Relaxed surfaces of AlRuRe (P4mm)

Miller indices refer to the conventional cell with roughly a = 3.0 Å, c = 9.3 Å. A slab's termination, or an adsorbate's site, needn't be the most stable one. Unless it was free, the lattice is the bulk crystal's, which may come from another functional.

A (001) slab (4 Al, 4 Re and 4 Ru atoms), relaxed in PBEsol with the first 6 atoms held:
12
Lattice="2.9528 0 0 0 2.9528 0 0 0 31.6637" pbc="T T F"
Ru 1.476 1.476 11.741
Re 0 0 13.397
Re 1.476 1.476 14.997
Al 0 0 16.666
Ru 1.476 1.476 18.114
Al 0 0 19.589
Al 0 0 7.412
Ru 1.476 1.476 8.688
Al 0 0 10.205
Ru 1.476 1.476 21.123
Re 0 0 22.86
Re 1.476 1.476 24.327

A (103) slab (10 Al, 10 Re and 10 Ru atoms), relaxed in PBEsol with the first 6 atoms held:
30
Lattice="2.9528 0 0 0 12.9208 0 0 0 23.2707" pbc="T T F"
Re 0 0.421 11.62
Re 1.476 2.598 11.642
Ru 1.476 6.891 11.63
Al 0 8.977 11.566
Ru 1.476 11.124 11.559
Al 0 4.825 11.712
Al 0 0.07 7.213
Ru 1.476 2.157 7.262
Re 1.476 6.531 7.405
Al 0 8.813 7.373
Ru 1.476 10.962 7.377
Re 0 4.395 7.451
Ru 1.476 0.242 9.42
Re 0 2.518 9.374
Al 0 11.037 9.431
Re 1.476 4.668 9.526
Ru 1.476 8.966 9.486
Al 0 6.916 9.56
Ru 1.476 9.11 13.639
Al 0 6.949 13.74
Re 1.476 0.618 13.81
Ru 1.476 4.874 13.771
Re 0 11.319 13.85
Al 0 2.824 13.873
Re 0 9.481 15.684
Ru 1.476 7.296 15.788
Ru 1.476 2.946 15.925
Al 0 5.082 15.886
Re 1.476 11.654 16.004
Al 0 0.921 16.095

A (102) slab (10 Al, 10 Re and 10 Ru atoms), relaxed in PBEsol with the first 11 atoms held:
30
Lattice="2.9528 0 0 0 11.1064 0 0 0 26.5434" pbc="T T F"
Al 0 0.907 11.315
Ru 1.476 9.98 11.781
Al 0 7.968 12.261
Re 1.476 5.77 12.625
Re 0 3.63 13.024
Ru 1.476 1.442 13.394
Al 0 10.444 13.816
Ru 1.476 8.41 14.282
Al 0 6.398 14.762
Re 1.476 4.2 15.125
Re 0 2.06 15.525
Al 0 10.766 7.364
Re 1.476 8.67 7.731
Re 0 6.624 8.2
Ru 1.476 4.439 8.427
Al 0 2.418 8.747
Ru 1.476 0.46 9.194
Al 0 9.536 9.786
Re 1.476 7.331 10.184
Re 0 5.159 10.457
Ru 1.476 2.962 10.908
Ru 1.476 10.993 15.838
Al 0 8.901 16.335
Ru 1.476 6.893 16.788
Al 0 4.953 17.135
Re 1.476 2.869 17.718
Re 0 0.648 17.771
Ru 1.476 9.606 18.288
Al 0 7.346 18.793
Ru 1.476 5.066 19.1

A (110) slab (10 Al, 10 Re and 10 Ru atoms), relaxed in PBEsol:
30
Lattice="4.1758 0 0 0 9.4063 0 0 0 22.8716" pbc="T T F"
Ru 2.088 1.407 7.137
Al 0 2.985 7.122
Al 0 9.326 7.153
Ru 2.088 4.574 7.367
Re 2.088 7.631 7.365
Re 0 6.237 7.603
Al 2.088 2.865 9.239
Al 2.088 0.07 9.274
Ru 0 1.45 9.267
Ru 0 4.426 9.358
Re 0 7.826 9.482
Re 2.088 6.129 9.576
Al 0 0.147 11.436
Ru 2.088 1.478 11.436
Al 0 2.843 11.436
Ru 2.088 4.343 11.436
Re 0 5.969 11.436
Re 2.088 7.878 11.436
Re 2.088 6.129 13.296
Re 0 7.826 13.389
Ru 0 4.426 13.514
Al 2.088 0.07 13.598
Ru 0 1.45 13.605
Al 2.088 2.865 13.632
Re 0 6.237 15.268
Ru 2.088 4.574 15.504
Re 2.088 7.631 15.507
Ru 2.088 1.407 15.735
Al 0 2.985 15.75
Al 0 9.326 15.719

A (101) slab (10 Al, 10 Re and 10 Ru atoms), relaxed in PBEsol with the first 12 atoms held:
30
Lattice="2.9528 0 0 0 9.8588 0 0 0 28.5395" pbc="T T F"
Ru 1.476 0.057 11.92
Re 0 4.973 11.915
Ru 1.476 2.951 12.828
Al 0 8.092 12.894
Al 0 1.022 13.77
Re 1.476 6.058 13.803
Re 0 4.089 14.733
Ru 1.476 9.032 14.737
Ru 1.476 2.067 15.645
Al 0 7.208 15.712
Al 0 0.138 16.587
Re 1.476 5.174 16.62
Al 0 9.651 7.389
Al 0 2.864 8.254
Re 1.476 7.696 8.26
Ru 1.476 1.014 8.953
Re 0 5.841 9.137
Ru 1.476 3.806 10.029
Al 0 9.021 10.074
Al 0 1.869 10.939
Re 1.476 6.935 10.956
Re 0 3.177 17.572
Ru 1.476 8.215 17.604
Ru 1.476 1.152 18.421
Al 0 6.411 18.378
Re 1.476 4.53 19.471
Al 0 8.999 19.589
Re 0 2.401 20.066
Ru 1.476 6.893 20.319
Ru 1.476 0.585 21.088

A (100) slab (20 Al, 20 Re and 20 Ru atoms), relaxed in PBEsol:
60
Lattice="2.9528 0 0 0 18.8125 0 0 0 29.2838" pbc="T T F"
Al 0 3.051 7.326
Al 0 18.654 7.507
Re 0 6.381 7.554
Ru 1.476 1.534 8.567
Re 1.476 8.025 8.613
Ru 1.476 4.522 8.707
Ru 1.476 10.519 8.8
Ru 1.476 13.59 8.833
Re 1.476 17.101 9.026
Re 0 6.288 10.052
Re 0 15.209 10.073
Al 0 0.224 10.197
Al 0 3.05 10.222
Al 0 12.099 10.179
Al 0 9.29 10.443
Re 1.476 17.245 11.529
Ru 1.476 1.602 11.66
Ru 1.476 4.687 11.705
Ru 1.476 13.746 11.657
Re 1.476 7.629 11.829
Ru 1.476 10.763 11.762
Re 0 15.543 12.874
Al 0 0.084 13.078
Al 0 3.047 13.169
Al 0 12.249 13.185
Al 0 9.339 13.283
Re 0 6.155 13.433
Ru 1.476 13.891 14.512
Re 1.476 17.143 14.454
Ru 1.476 1.461 14.593
Ru 1.476 10.867 14.691
Ru 1.476 4.485 14.772
Re 1.476 7.737 14.83
Re 0 15.561 15.851
Al 0 18.745 16
Al 0 2.842 16.099
Al 0 12.453 16.115
Al 0 9.49 16.206
Re 0 6.137 16.41
Ru 1.476 1.357 17.522
Re 1.476 17.035 17.455
Ru 1.476 4.339 17.627
Ru 1.476 11.008 17.624
Ru 1.476 14.094 17.578
Re 1.476 7.839 17.755
Al 0 18.697 18.841
Al 0 2.693 19.105
Al 0 9.631 19.087
Al 0 12.456 19.062
Re 0 5.802 19.211
Re 0 15.694 19.232
Re 1.476 7.695 20.257
Ru 1.476 1.113 20.484
Ru 1.476 4.184 20.451
Ru 1.476 13.929 20.577
Ru 1.476 10.94 20.717
Re 1.476 17.432 20.67
Re 0 15.787 21.73
Al 0 9.247 21.777
Al 0 12.457 21.958

A (203) slab (32 Al, 32 Re and 32 Ru atoms), relaxed in PBEsol with the first 32 atoms held:
96
Lattice="2.9528 0 0 0 41.5875 0 0 0 25.2057" pbc="T T F"
Al 0 0.131 11.233
Al 0 20.924 11.233
Al 0 7.254 11.324
Re 0 14.065 11.267
Al 0 28.048 11.324
Re 0 34.858 11.267
Re 1.476 5.116 11.949
Ru 1.476 11.937 11.897
Ru 1.476 18.961 11.941
Re 1.476 25.909 11.949
Ru 1.476 32.731 11.897
Ru 1.476 39.755 11.941
Re 0 3.039 12.603
Al 0 9.899 12.569
Re 0 23.833 12.603
Al 0 30.692 12.569
Al 0 17.022 12.66
Al 0 37.816 12.66
Ru 1.476 0.911 13.233
Ru 1.476 21.705 13.233
Ru 1.476 7.936 13.277
Re 1.476 14.883 13.285
Ru 1.476 28.729 13.277
Re 1.476 35.677 13.285
Re 0 12.807 13.939
Al 0 19.666 13.905
Re 0 33.601 13.939
Al 0 40.46 13.905
Al 0 5.996 13.995
Al 0 26.79 13.995
Ru 1.476 10.679 14.569
Ru 1.476 31.473 14.569
Al 0 19.265 7.463
Al 0 40.018 7.455
Re 0 5.376 7.563
Ru 1.476 3.316 7.958
Ru 1.476 10.795 8.04
Re 1.476 17.214 8.063
Ru 1.476 24.222 8.094
Ru 1.476 31.539 8.057
Re 1.476 37.976 8.063
Al 0 1.324 8.502
Al 0 8.703 8.538
Al 0 22.229 8.539
Al 0 29.418 8.589
Re 0 15.217 8.749
Re 0 35.982 8.748
Ru 1.476 13.07 9.224
Ru 1.476 20.295 9.186
Ru 1.476 33.838 9.226
Ru 1.476 41.023 9.191
Re 1.476 6.525 9.265
Re 1.476 27.225 9.305
Re 0 4.364 9.836
Re 0 25.244 9.839
Al 0 11.123 10
Al 0 18.31 10.002
Al 0 31.899 10.001
Al 0 39.078 10.007
Ru 1.476 2.174 10.572
Ru 1.476 9.191 10.566
Re 1.476 16.146 10.64
Ru 1.476 22.999 10.581
Ru 1.476 29.981 10.592
Re 1.476 36.931 10.635
Ru 1.476 17.721 14.639
Re 1.476 24.637 14.624
Ru 1.476 38.508 14.609
Re 1.476 3.849 14.668
Al 0 8.666 15.234
Al 0 15.835 15.208
Al 0 29.46 15.241
Al 0 36.634 15.199
Re 0 1.518 15.315
Re 0 22.468 15.341
Ru 1.476 20.304 15.914
Ru 1.476 41.104 15.861
Ru 1.476 6.698 16.028
Re 1.476 13.839 16.02
Ru 1.476 27.495 16.02
Re 1.476 34.639 16.023
Re 0 11.733 16.359
Re 0 32.527 16.359
Al 0 39.044 16.642
Al 0 18.24 16.679
Al 0 25.61 16.735
Al 0 4.845 16.763
Re 1.476 2.672 16.917
Ru 1.476 9.677 17.12
Ru 1.476 30.477 17.125
Ru 1.476 16.137 17.172
Ru 1.476 36.919 17.165
Re 1.476 23.498 17.262
Re 0 21.527 17.653
Al 0 7.744 17.761
Al 0 28.528 17.753

A (210) slab (32 Al, 32 Re and 32 Ru atoms), relaxed in PBEsol:
96
Lattice="11.4922 0 0 3.9056 10.8082 0 0 0 25.0841" pbc="T T F"
Al 13.051 8.909 7.273
Al 4.149 10.641 7.373
Re 10.455 7.138 7.665
Ru 3.893 8.251 7.845
Ru 7.872 3.34 7.969
Ru 4.738 1 8.141
Re 10.083 4.707 8.086
Ru 12.886 6.561 8.061
Re 6.669 10.364 8.118
Al 7.432 0.57 8.448
Al 10.052 2.098 8.469
Al 3.89 5.752 8.459
Al 6.284 7.697 8.453
Re 8.875 9.15 8.739
Re 12.45 4.028 8.811
Ru 13.789 10.519 9.044
Ru 6.32 5.114 9.053
Re 1.084 1.509 9.242
Ru 3.589 3.22 9.237
Re 8.633 6.72 9.287
Ru 11.437 8.817 9.279
Al 6.052 2.641 9.791
Al 13.853 8.055 9.874
Al 4.681 9.672 9.853
Re 11.16 6.28 10.049
Al 8.456 4.266 10.102
Re 3.311 0.848 10.296
Ru 5.873 0.071 10.539
Ru 8.383 1.844 10.464
Ru 2.216 5.539 10.505
Ru 4.662 7.247 10.485
Re 10.899 3.601 10.639
Re 7.227 9.067 10.648
Al 4.607 4.803 11.027
Al 10.665 1.006 11.088
Al 6.893 6.432 11.232
Al 12.271 10.247 11.194
Re 2.014 3.018 11.343
Re 9.712 8.259 11.256
Ru 4.518 2.378 11.92
Ru 6.826 4.003 11.897
Ru 12.187 7.723 11.921
Ru 14.587 9.437 11.862
Re 1.578 0.361 12.007
Re 9.423 5.761 11.95
Re 12.043 5.085 12.419
Al 6.869 1.573 12.534
Al 3.055 7.006 12.55
Al 5.343 8.563 12.509
Al 9.11 3.196 12.575
Re 8.117 10.679 12.665
Re 11.609 2.443 13.077
Re 7.861 7.985 13.134
Ru 9.168 0.785 13.222
Ru 3.013 4.522 13.164
Ru 5.326 6.14 13.187
Ru 10.646 9.917 13.163
Re 2.764 1.949 13.741
Re 10.309 7.408 13.828
Al 7.633 5.378 13.852
Al 13.049 9.139 13.89
Al 15.305 10.77 13.996
Al 5.324 3.781 14.057
Re 10.225 4.796 14.436
Re 6.331 10.107 14.446
Ru 12.796 6.581 14.545
Ru 5.203 1.282 14.579
Ru 7.641 3.003 14.599
Ru 3.825 8.338 14.62
Re 12.657 3.907 14.788
Al 6.127 7.583 14.982
Re 8.94 9.442 15.035
Al 7.619 0.563 15.21
Al 9.928 2.197 15.231
Al 3.782 5.875 15.293
Re 1.029 1.587 15.842
Ru 3.489 3.362 15.847
Re 8.495 6.917 15.797
Ru 11.421 8.841 15.805
Ru 6.199 5.287 16.031
Ru 13.82 10.474 16.04
Re 3.355 0.612 16.273
Re 10.863 6.317 16.345
Al 5.973 2.785 16.625
Al 8.616 4.375 16.631
Al 13.795 7.877 16.636
Al 4.631 9.821 16.615
Ru 13.285 5.197 16.943
Ru 5.886 0.162 17.023
Re 11.254 3.831 16.966
Re 7.094 8.964 16.998
Ru 5.058 7.349 17.115
Ru 8.325 1.938 17.239
Re 9.508 8.488 17.419
Al 10.66 1.367 17.711
Al 12.055 10.327 17.811
